Relaxed surfaces of LaMgPdSi2 (P4/nmm)

Miller indices refer to the conventional cell with roughly a = 4.3 Å, c = 10.8 Å. A slab's termination, or an adsorbate's site, needn't be the most stable one. Unless it was free, the lattice is the bulk crystal's, which may come from another functional.

A (112) slab (8 La, 8 Mg, 8 Pd and 16 Si atoms), relaxed in r2SCAN+rVV10:
40
Lattice="6.1311 0 0 0 12.2412 0 0 0 25.1033" pbc="T T F"
Si 0 5.216 8.179
Mg 1.515 3.019 8.448
Mg 4.616 3.019 8.448
Pd 0 10.53 8.361
La 3.066 11.937 8.627
La 3.066 6.135 8.662
Si 1.867 9.055 8.691
Si 4.264 9.055 8.691
Si 0 0.703 8.905
Pd 0 7.492 9.085
Si 3.066 3.756 10.689
Pd 3.066 9.379 10.832
Mg 1.511 1.516 11.139
Mg 4.62 1.516 11.139
Si 1.399 7.646 11.14
Si 4.732 7.646 11.14
La 0 10.533 11.213
La 0 4.79 11.292
Si 3.066 11.603 11.764
Pd 3.066 5.97 11.906
Pd 0 7.765 13.197
Si 0 2.132 13.339
La 3.066 8.944 13.811
La 3.066 3.201 13.89
Si 1.666 6.088 13.964
Si 4.465 6.088 13.964
Mg 1.555 12.218 13.964
Mg 4.576 12.218 13.964
Pd 0 4.356 14.272
Si 0 9.979 14.415
Pd 3.066 6.243 16.019
Si 3.066 0.79 16.199
Si 1.199 4.68 16.413
Si 4.932 4.68 16.413
La 0 7.6 16.442
La 0 1.798 16.477
Pd 3.066 3.205 16.743
Mg 1.55 10.716 16.655
Mg 4.581 10.716 16.655
Si 3.066 8.518 16.924

A (101) slab (6 La, 6 Mg, 6 Pd and 12 Si atoms), relaxed in r2SCAN+rVV10:
30
Lattice="4.3353 0 0 0 11.4478 0 0 0 27.4958" pbc="T T F"
La 3.251 6.409 8.045
Si 1.084 8.561 8.668
Mg 3.251 2.866 8.76
Pd 3.251 9.624 9.189
Si 1.084 4.442 9.261
Si 3.251 0.471 10.069
Pd 1.084 6.683 10.382
Mg 1.084 1.993 10.667
Si 3.251 7.794 10.718
La 1.084 10.026 11.615
La 3.251 4.684 11.833
Mg 3.251 1.204 12.709
Si 1.084 6.904 12.811
Pd 3.251 8.03 13.142
Si 1.084 2.769 13.383
Si 3.251 10.275 14.113
Pd 1.084 5.015 14.354
Si 3.251 6.14 14.685
Mg 1.084 0.393 14.786
La 1.084 8.361 15.663
La 3.251 3.019 15.881
Si 1.084 5.25 16.778
Mg 3.251 11.052 16.829
Pd 3.251 6.361 17.113
Si 1.084 1.126 17.427
Si 3.251 8.603 18.234
Pd 1.084 3.421 18.307
Mg 1.084 10.179 18.735
Si 3.251 4.483 18.827
La 1.084 6.636 19.451

A (103) slab (8 La, 8 Mg, 8 Pd and 16 Si atoms), relaxed in r2SCAN+rVV10:
40
Lattice="4.3353 0 0 0 16.7753 0 0 0 25.2235" pbc="T T F"
Mg 3.251 2.403 7.891
Si 1.084 10.923 7.93
Si 3.251 16.467 8.012
Pd 1.084 8.508 8.333
La 1.084 14.152 8.361
Pd 3.251 11.681 8.736
La 3.251 5.951 8.761
Si 3.251 9.242 8.943
Si 1.084 3.585 9.028
Mg 1.084 0.784 9.184
Si 1.084 7.478 10.507
Si 3.251 13.223 10.608
Mg 3.251 15.966 10.615
Pd 1.084 5.08 11.04
La 1.084 10.735 11.101
Pd 3.251 8.27 11.316
La 3.251 2.633 11.436
Si 3.251 5.877 11.91
Mg 1.084 14.265 11.945
Si 1.084 0.247 11.958
Si 1.084 4.145 13.314
Si 3.251 9.775 13.265
Mg 3.251 12.533 13.279
La 1.084 7.389 13.787
Pd 1.084 1.752 13.908
La 3.251 16.063 14.122
Pd 3.251 4.942 14.184
Mg 1.084 10.831 14.608
Si 1.084 13.575 14.615
Si 3.251 2.544 14.716
Mg 3.251 9.238 16.04
Si 3.251 6.437 16.196
Si 1.084 0.78 16.28
La 1.084 4.072 16.463
Pd 1.084 15.117 16.487
Pd 3.251 1.514 16.89
La 3.251 12.646 16.862
Si 1.084 10.331 17.211
Mg 1.084 7.619 17.333
Si 3.251 15.874 17.294

A (114) slab (12 La, 12 Mg, 12 Pd and 24 Si atoms), relaxed in r2SCAN+rVV10:
60
Lattice="6.1311 0 0 0 16.2054 0 0 0 27.3029" pbc="T T F"
La 0 1.81 8.013
Si 0 10.598 8.371
Si 1.175 4.621 8.613
Si 4.956 4.621 8.613
Mg 1.461 12.804 8.597
Mg 4.67 12.804 8.597
Pd 3.066 3.045 8.796
Pd 3.066 6.056 8.843
Si 0 15.087 8.881
La 0 7.479 9.414
La 3.066 15.766 9.846
Si 3.066 8.049 10.298
Mg 1.551 10.407 10.497
Mg 4.58 10.407 10.497
Si 1.619 2.321 10.636
Si 4.513 2.321 10.636
Pd 0 4.123 10.748
Pd 0 0.451 10.84
Si 3.066 12.713 10.842
La 3.066 5.09 11.581
La 0 13.393 11.746
Si 0 5.826 12.445
Pd 3.066 1.875 12.542
Mg 1.542 8.082 12.581
Mg 4.589 8.082 12.581
Pd 3.066 14.294 12.723
Si 1.517 16.179 12.7
Si 4.614 16.179 12.7
Si 0 10.354 12.863
La 0 2.69 13.566
La 3.066 11.132 13.737
Si 3.066 3.469 14.44
Si 1.549 13.849 14.603
Si 4.582 13.849 14.603
Pd 0 15.734 14.58
Mg 1.524 5.741 14.722
Mg 4.607 5.741 14.722
Pd 0 11.947 14.761
Si 3.066 7.996 14.858
La 3.066 0.429 15.557
La 0 8.732 15.722
Si 0 1.109 16.461
Pd 3.066 13.371 16.463
Pd 3.066 9.7 16.554
Si 1.447 11.501 16.667
Si 4.684 11.501 16.667
Mg 1.515 3.416 16.806
Mg 4.616 3.416 16.806
Si 0 5.773 17.005
La 0 14.262 17.457
La 3.066 6.344 17.889
Si 3.066 14.941 18.422
Pd 0 7.767 18.459
Pd 0 10.777 18.507
Mg 1.604 1.018 18.706
Mg 4.527 1.018 18.706
Si 1.891 9.202 18.69
Si 4.24 9.202 18.69
Si 3.066 3.224 18.932
La 3.066 12.013 19.29

A (213) slab (14 La, 14 Mg, 14 Pd and 28 Si atoms), relaxed in r2SCAN+rVV10:
70
Lattice="9.694 0 0 -1.9388 12.0867 0 0 0 27.3063" pbc="T T F"
La 6.38 7.044 8.01
Si -0.543 8.515 8.154
Mg 7.299 10.471 8.163
Pd 0.299 3.276 8.349
Si 7.948 4.457 8.382
Si 0.554 0.853 8.925
Mg 0.471 10.897 8.861
Si 1.786 4.995 9.051
Pd -0.305 6.279 9.09
La 3.338 2.314 9.443
La 2.404 8.052 9.542
Si 4.127 5.388 9.584
Pd 6.08 3.938 9.688
Si 5.314 9.45 9.7
Mg 3.43 11.383 9.73
Si 7.425 5.814 10.606
Mg 6.293 11.922 10.559
Si 6.221 1.709 10.665
Pd 5.346 7.237 10.923
La -0.499 3.184 11.075
La 8.221 8.854 11.267
Pd 2.437 4.857 11.414
Si 0.451 6.254 11.435
Si 1.465 10.376 11.437
Mg 1.436 0.227 11.468
Mg 4.351 0.7 12.369
Si 2.421 2.641 12.439
Si 3.481 6.782 12.456
Pd 1.466 8.192 12.568
La 5.356 4.196 12.688
Pd 8.25 5.787 12.913
La 4.377 9.813 12.884
Mg 7.249 1.191 13.191
Si 6.226 7.213 13.216
Si 7.272 11.334 13.154
Mg 0.506 1.65 14.115
Si -0.41 7.715 14.09
Si 8.239 3.594 14.152
La 1.44 5.115 14.422
Pd 7.261 9.141 14.394
La 0.461 10.732 14.619
Pd 4.35 6.736 14.738
Si 5.335 0.201 14.867
Mg 3.404 2.141 14.938
Si 2.336 8.146 14.851
Mg 6.32 2.614 15.838
Si 4.352 4.552 15.869
Si 5.365 8.674 15.871
Pd 3.38 10.071 15.893
La 7.29 6.074 16.039
La 6.316 11.744 16.231
Pd 0.471 7.691 16.383
Si 1.534 1.133 16.641
Mg -0.477 3.006 16.747
Si 8.086 9.114 16.7
Mg 2.387 3.545 17.577
Si 0.503 5.478 17.606
Pd -0.263 10.99 17.619
Si 1.69 9.54 17.723
La 3.412 6.876 17.764
La 4.417 0.527 17.864
Pd 6.122 8.649 18.216
Si 4.03 9.933 18.255
Si 7.202 1.989 18.381
Mg 5.346 4.031 18.446
Si 7.563 10.471 18.924
Pd 5.517 11.653 18.957
Mg 8.212 4.457 19.143
Si 6.359 6.413 19.152
La -0.563 7.884 19.297

A (215) slab (16 La, 16 Mg, 16 Pd and 32 Si atoms), relaxed in r2SCAN+rVV10:
80
Lattice="9.694 0 0 0 14.3608 0 0 0 26.3682" pbc="T T F"
Mg 7.363 12.124 7.87
Si 8.405 0.271 8.128
Si 2.12 5.024 8.103
La 1.353 1.97 8.214
Pd 4.193 3.871 8.291
Si 9.192 10.216 8.345
La 6.412 8.75 8.435
Si 5.861 5.624 8.454
Pd 3.75 6.739 8.534
Mg 0.523 12.679 8.499
Si 8.046 6.177 9.226
Mg 3.441 13.387 9.154
Si 4.288 1.655 9.404
Pd 0.249 4.731 9.449
La 7.244 3.047 9.494
Si 5.324 11.502 9.571
La 2.391 9.954 9.734
Si 1.586 6.854 9.773
Pd 9.244 8.268 9.816
Mg 6.309 14.079 9.827
Mg 9.213 0.268 10.675
Si 4.34 7.56 10.7
Pd 6.237 6.064 10.931
Si 0.449 2.852 10.992
La 3.408 4.396 11.038
Si 1.506 12.754 11.092
La 8.235 11.294 11.247
Pd 5.374 9.686 11.301
Mg 2.431 0.975 11.361
Si 7.352 8.175 11.416
Mg 5.307 1.632 12.042
Pd 2.39 7.321 12.117
Si 0.431 8.795 12.057
La 9.23 5.734 12.303
Si 6.309 4.16 12.441
Si 7.26 14.105 12.517
La 4.37 12.529 12.585
Pd 1.463 10.92 12.741
Mg 8.237 2.282 12.826
Si 3.435 9.456 12.803
Mg 1.457 2.989 13.543
Pd 8.231 8.712 13.627
Si 6.259 10.176 13.566
La 5.324 7.102 13.783
Si 3.385 1.111 13.927
Si 2.434 5.526 13.851
La 0.464 13.898 14.065
Mg 4.387 3.639 14.327
Si 9.263 10.837 14.311
Pd 7.304 12.311 14.251
Mg 7.263 4.296 15.007
Si 2.342 11.457 14.953
La 1.459 8.337 15.121
Pd 4.32 9.946 15.068
La 6.286 0.875 15.33
Si 8.188 6.878 15.276
Si 9.246 2.419 15.376
Pd 3.457 13.568 15.437
Mg 0.482 5.002 15.693
Si 5.354 12.071 15.669
Mg 3.386 5.553 16.542
La 7.303 9.677 16.634
Pd 0.45 11.364 16.552
Si 8.108 12.777 16.595
Si 4.37 8.13 16.797
Pd 9.445 0.54 16.919
La 2.45 2.224 16.875
Si 5.406 3.616 16.965
Si 1.649 13.455 17.142
Mg 6.253 6.245 17.214
Pd 5.944 12.893 17.834
Mg 9.171 6.953 17.869
La 3.282 10.881 17.933
Si 3.833 14.007 17.914
Si 0.502 9.416 18.023
Pd 5.501 1.399 18.077
La 8.341 3.3 18.154
Si 1.289 4.999 18.24
Si 7.574 0.247 18.266
Mg 2.331 7.507 18.498

A (223) slab (16 La, 16 Mg, 16 Pd and 32 Si atoms), relaxed in r2SCAN+rVV10:
80
Lattice="6.1311 0 0 3.0655 23.0999 0 0 0 26.9532" pbc="T T F"
Si 6.156 5.617 7.928
La 3.068 6.681 8.322
Si 4.589 9.383 8.281
Mg 1.531 3.53 8.525
Mg 4.63 3.546 8.548
Pd 6.211 7.793 8.834
Pd 3.067 22.011 8.961
La 3.071 0.34 9.083
Si 6.141 1.348 9.275
Si 3.065 16.785 9.272
Si 4.942 20.606 9.424
Si 7.322 20.605 9.422
La 6.13 17.711 9.682
Pd 2.997 10.191 9.797
Mg 4.584 14.643 9.76
Mg 7.673 14.644 9.765
Pd 3.065 19.114 9.955
La 6.134 11.264 10.176
Si 3.06 12.486 10.499
Si 4.591 8.449 10.607
Si 1.546 8.459 10.592
Si 3.073 4.542 10.665
La 6.125 5.617 11.199
Mg 1.512 2.413 11.426
Mg 4.626 2.411 11.426
Pd 6.134 21.142 11.532
Pd 3.084 6.819 11.614
La 3.068 22.316 11.801
Si 6.124 15.562 11.926
Si 4.459 19.453 11.993
Si 7.806 19.451 11.997
Si 3.071 0.342 12.241
La 3.063 16.633 12.417
Pd 6.112 8.91 12.461
Mg 4.59 13.36 12.602
Mg 7.661 13.365 12.604
Pd 6.129 17.872 12.924
La 3.074 10.109 12.973
Si 1.543 7.293 13.448
Si 6.129 11.212 13.395
Si 4.588 7.264 13.505
Si 6.133 3.344 13.558
La 3.057 4.448 13.98
Pd 3.068 19.784 14.03
Mg 4.601 1.192 14.349
Mg 1.541 1.197 14.351
Pd 6.15 5.646 14.492
La 6.134 21.024 14.536
Si 3.06 14.215 14.713
Si 4.737 18.204 14.96
Si 7.522 18.205 14.957
Si 3.072 22.095 15.028
La 6.129 15.341 15.153
Pd 3.047 7.738 15.339
Pd 3.062 16.515 15.422
Mg 4.619 12.144 15.527
Mg 7.636 12.145 15.527
La 6.137 8.94 15.754
Si 1.541 6.108 16.346
Si 3.058 10.015 16.288
Si 4.585 6.098 16.361
Si 3.071 2.071 16.454
La 6.128 3.293 16.777
Pd 6.131 18.542 16.998
Pd 3.134 4.365 17.156
Mg 4.613 23.014 17.193
Mg 7.654 23.012 17.188
La 3.066 19.946 17.272
Si 4.254 17.051 17.529
Si 8.006 17.051 17.531
Si 6.121 13.209 17.678
Si 6.132 20.872 17.681
La 3.06 14.216 17.87
Pd 6.129 15.645 17.993
Pd 6.051 6.764 18.119
Mg 1.501 11.011 18.406
Mg 4.6 11.027 18.428
La 3.063 7.876 18.631
Si 1.542 5.173 18.673
Si 6.106 8.94 19.025

A (214) slab (14 La, 14 Mg, 14 Pd and 28 Si atoms), relaxed in r2SCAN+rVV10:
70
Lattice="9.694 0 0 3.8776 13.1301 0 0 0 25.8092" pbc="T T F"
Si 9.563 3.845 7.783
Mg 11.196 10.304 7.87
La 10.196 6.948 8.039
Si 3.325 8.348 8.125
Pd 7.531 5.095 8.169
Si 12.229 12.711 8.427
Si 2.039 4.326 8.548
La 1.274 1.256 8.586
Mg 4.365 10.768 8.57
Pd 4.06 3.115 8.9
Pd 3.37 6.244 9.325
Mg 7.296 11.426 9.269
Si 5.451 4.97 9.385
La 6.242 8.009 9.533
Si 9.173 9.522 9.489
Si 4.299 0.856 9.813
La 7.281 2.324 9.89
Mg 10.164 12.059 10.053
Pd 10.052 3.947 10.307
Si 8.226 5.499 10.339
Si 11.196 6.005 10.954
Pd 9.242 7.557 11.009
Mg 13.072 12.52 10.957
La 12.119 9.134 11.116
Si 5.365 10.59 11.149
Si 10.14 1.895 11.571
La 3.358 3.467 11.647
Si 4.322 6.522 11.597
Mg 2.443 0.02 11.679
Pd 6.285 5.079 11.695
Mg 5.341 0.611 12.442
Si 7.332 7.143 12.512
Pd 5.32 8.561 12.608
La 8.238 10.254 12.554
Si 11.128 11.813 12.743
Si 6.321 3.074 13.066
Pd 2.436 6.326 13.201
La 9.212 4.633 13.256
Si 10.117 7.743 13.297
Mg 8.23 1.146 13.368
Mg 1.435 1.737 14.13
Pd 11.164 9.808 14.114
Si 3.433 8.365 14.212
La 4.397 11.42 14.163
Si 7.31 12.992 14.239
Si 2.39 4.297 14.66
La 5.33 5.753 14.693
Pd 8.207 7.33 14.801
Mg 4.377 2.367 14.852
Si 6.253 8.882 14.855
Si 9.223 9.388 15.47
Pd 7.397 10.94 15.503
Mg 7.286 2.828 15.756
La 10.168 12.563 15.919
Si 9.273 0.901 15.996
Si 8.276 5.365 16.32
La 11.208 6.878 16.276
Si 11.998 9.917 16.424
Mg 10.154 3.461 16.541
Pd 4.385 8.643 16.484
Pd 3.695 11.772 16.91
La 2.603 0.501 17.224
Mg 3.39 4.119 17.239
Si 5.716 10.56 17.261
Si 5.221 2.176 17.382
Pd 9.918 9.792 17.641
Si 4.43 6.539 17.684
La 7.253 7.939 17.77
Mg 6.253 4.583 17.939
Si 7.887 11.042 18.026

A (113) slab (10 La, 10 Mg, 10 Pd and 20 Si atoms), relaxed in r2SCAN+rVV10 with the first 18 atoms held:
50
Lattice="6.1311 0 0 3.0655 14.0298 0 0 0 26.5328" pbc="T T F"
Mg 4.598 9.993 11.714
Mg 7.664 9.993 11.714
Si 6.131 12.269 11.661
Si 6.131 7.716 11.768
Pd 3.066 3.845 12.467
La 3.066 13.179 12.45
Si 1.533 1.973 12.872
Si 4.598 1.973 12.872
Pd 3.066 0.101 13.277
La 6.131 4.797 13.294
Mg 4.598 7.983 14.029
Mg 7.664 7.983 14.029
Si 3.066 10.26 13.976
Si 3.066 5.706 14.083
Pd 6.131 1.835 14.782
La 6.131 11.169 14.765
Si 4.598 13.993 15.187
Si 7.664 13.993 15.187
La 6.131 3.07 7.997
Si 4.948 5.931 8.144
Si 7.315 5.931 8.144
Pd 3.066 7.436 8.242
Pd 3.066 4.387 8.587
La 6.131 8.73 8.819
Si 6.131 0.249 9.312
Si 3.066 9.68 9.307
Mg 4.57 12.032 9.34
Mg 7.692 12.032 9.34
La 3.066 1.112 10.173
Pd 6.131 5.757 10.347
Si 1.621 3.967 10.511
Si 4.51 3.967 10.511
Pd 6.131 2.133 10.96
La 3.066 6.852 11.041
Pd 3.066 12.149 15.403
La 3.066 2.867 15.598
Si 6.131 8.367 16.302
Si 6.131 3.697 16.398
Mg 1.509 6.02 16.423
Mg 4.622 6.02 16.423
La 3.066 9.081 17.142
Pd 6.131 13.704 17.184
Pd 6.131 10.548 17.519
Si 4.27 12.061 17.545
Si 7.992 12.061 17.545
La 6.131 0.926 17.931
Si 3.066 1.677 18.548
Mg 1.596 3.95 18.646
Mg 4.535 3.95 18.646
Si 3.066 6.148 18.552

A (110) slab (8 La, 8 Mg, 8 Pd and 16 Si atoms), relaxed in r2SCAN+rVV10:
40
Lattice="6.1311 0 0 0 10.5951 0 0 0 27.9021" pbc="T T F"
Si 3.066 3.351 7.896
La 0 2.493 7.97
Pd 3.066 0.998 8.443
Mg 1.585 5.218 9.214
Mg 4.546 5.218 9.214
Si 1.186 10.578 9.458
Si 4.945 10.578 9.458
Si 3.066 6.961 10.73
Pd 3.066 9.466 10.667
Si 0 3.692 10.88
La 0 8.102 10.948
La 3.066 2.475 10.98
Pd 0 1.318 11.165
Mg 1.548 5.318 12.39
Mg 4.583 5.318 12.39
Si 1.631 10.593 12.353
Si 4.5 10.593 12.353
La 3.066 8.191 13.838
Si 0 6.985 13.921
Pd 0 9.494 13.851
Si 3.066 3.61 13.981
Pd 3.066 1.101 14.051
La 0 2.404 14.064
Si 1.435 0.002 15.549
Si 4.696 0.002 15.549
Mg 1.518 5.277 15.512
Mg 4.613 5.277 15.512
Pd 3.066 9.278 16.737
La 0 8.12 16.923
La 3.066 2.493 16.954
Si 3.066 6.903 17.022
Pd 0 1.129 17.236
Si 0 3.634 17.172
Si 1.88 0.017 18.444
Si 4.251 0.017 18.444
Mg 1.481 5.378 18.688
Mg 4.65 5.378 18.688
Pd 0 9.598 19.459
La 3.066 8.102 19.932
Si 0 7.245 20.006

A (116) slab (14 La, 14 Mg, 14 Pd and 28 Si atoms), relaxed in r2SCAN+rVV10:
70
Lattice="6.1311 0 0 0 21.2265 0 0 0 26.2099" pbc="T T F"
Si 0 19.082 7.877
Pd 0 8.974 8.366
La 0 16.041 8.355
Mg 1.451 0.038 8.477
Mg 4.68 0.038 8.477
Si 1.893 10.408 8.581
Si 4.238 10.408 8.581
La 0 5.467 8.922
Pd 0 11.884 8.936
Si 0 2.267 9.116
Si 3.066 16.277 9.25
Si 1.57 8.013 9.902
Si 4.561 8.013 9.902
La 3.066 13.085 9.91
Mg 1.565 18.572 9.941
Mg 4.566 18.572 9.941
Pd 3.066 6.102 10.038
La 3.066 2.749 10.233
Pd 3.066 9.762 10.666
Si 0 13.66 10.66
Si 3.066 20.776 10.653
Pd 0 3.299 11.383
La 0 10.466 11.469
Mg 1.53 15.873 11.453
Mg 4.601 15.873 11.453
La 0 0.057 11.682
Si 1.447 5.24 11.66
Si 4.684 5.24 11.66
Pd 0 7.236 11.752
Si 0 18.061 12.232
Si 3.066 11.139 12.587
Pd 3.066 0.712 12.83
La 3.066 7.786 13.015
Si 1.584 2.632 13.105
Si 4.547 2.632 13.105
Mg 1.495 13.245 13.105
Mg 4.636 13.245 13.105
La 3.066 18.705 13.195
Pd 3.066 4.553 13.38
Si 3.066 15.352 13.623
Si 0 8.43 13.978
Si 1.447 0.025 14.55
Si 4.684 0.025 14.55
La 0 5.207 14.528
Pd 0 19.255 14.458
La 0 16.025 14.741
Pd 0 1.965 14.827
Mg 1.53 10.617 14.757
Mg 4.601 10.617 14.757
Pd 3.066 16.729 15.544
Si 3.066 5.715 15.557
Si 0 12.831 15.55
La 3.066 2.515 15.977
Pd 3.066 20.389 16.172
Mg 1.565 7.919 16.269
Mg 4.566 7.919 16.269
La 3.066 13.406 16.3
Si 1.57 18.478 16.308
Si 4.561 18.478 16.308
Si 3.066 10.214 16.96
Si 0 2.998 17.094
Pd 0 14.607 17.274
La 0 21.023 17.288
Si 1.893 16.083 17.629
Si 4.238 16.083 17.629
Mg 1.451 5.226 17.732
Mg 4.68 5.226 17.732
Pd 0 17.517 17.844
La 0 10.45 17.855
Si 0 7.409 18.333

A (302) slab (16 La, 16 Mg, 16 Pd and 32 Si atoms), relaxed in r2SCAN+rVV10:
80
Lattice="4.3353 0 0 0 32.9468 0 0 0 27.4904" pbc="T T F"
Mg 3.251 4.961 7.873
La 3.251 29.903 8.08
Si 1.084 6.451 8.435
Si 1.084 32.114 8.471
Pd 3.251 0.27 8.866
Pd 1.084 8.797 9.074
Si 3.251 9.939 9.186
Mg 3.251 26.468 9.191
La 3.251 18.525 9.443
Si 3.251 2.633 9.478
Si 1.084 28.093 9.513
Si 1.084 20.734 9.775
Mg 1.084 4.206 9.903
La 1.084 12.071 9.943
Pd 3.251 21.82 10.211
Pd 1.084 30.443 10.382
Mg 3.251 15.128 10.54
Si 3.251 31.581 10.591
La 3.251 6.977 10.71
Si 3.251 24.228 10.758
Si 1.084 16.69 10.943
La 1.084 0.953 11.245
Mg 1.084 25.814 11.175
Si 1.084 9.343 11.393
Pd 3.251 10.463 11.679
Pd 1.084 19.055 11.693
Mg 3.251 3.659 12.03
Si 3.251 20.18 11.959
La 3.251 28.623 12.044
Si 3.251 12.875 12.162
Si 1.084 5.283 12.535
La 1.084 22.545 12.535
Mg 1.084 14.487 12.668
Si 1.084 30.937 12.769
Pd 3.251 32.09 12.974
Pd 1.084 7.652 13.158
Mg 3.251 25.274 13.289
Si 3.251 8.783 13.44
La 3.251 17.272 13.422
Si 3.251 1.478 13.706
Si 1.084 26.905 13.785
La 1.084 11.111 14.069
Si 1.084 19.6 14.051
Mg 1.084 3.109 14.201
Pd 3.251 20.731 14.332
Pd 1.084 29.24 14.516
Si 3.251 30.393 14.721
Mg 3.251 13.897 14.823
La 3.251 5.838 14.956
Si 3.251 23.1 14.956
Si 1.084 15.508 15.329
La 1.084 32.707 15.447
Si 1.084 8.203 15.531
Mg 1.084 24.724 15.46
Pd 3.251 9.328 15.798
Pd 1.084 17.92 15.812
Si 3.251 19.04 16.098
La 3.251 27.431 16.245
Mg 3.251 2.569 16.316
Si 3.251 11.693 16.547
Si 1.084 4.155 16.733
La 1.084 21.406 16.78
Si 1.084 29.749 16.899
Mg 1.084 13.255 16.95
Pd 3.251 30.887 17.108
Pd 1.084 6.563 17.279
La 3.251 16.312 17.548
Mg 3.251 24.177 17.587
Si 3.251 7.649 17.716
Si 3.251 0.29 17.977
La 1.084 9.858 18.047
Si 1.084 25.75 18.013
Mg 1.084 1.915 18.299
Si 1.084 18.444 18.304
Pd 3.251 19.586 18.416
Pd 1.084 28.113 18.624
Si 3.251 29.216 19.02
Si 3.251 21.932 19.056
La 1.084 31.427 19.411
Mg 1.084 23.422 19.617
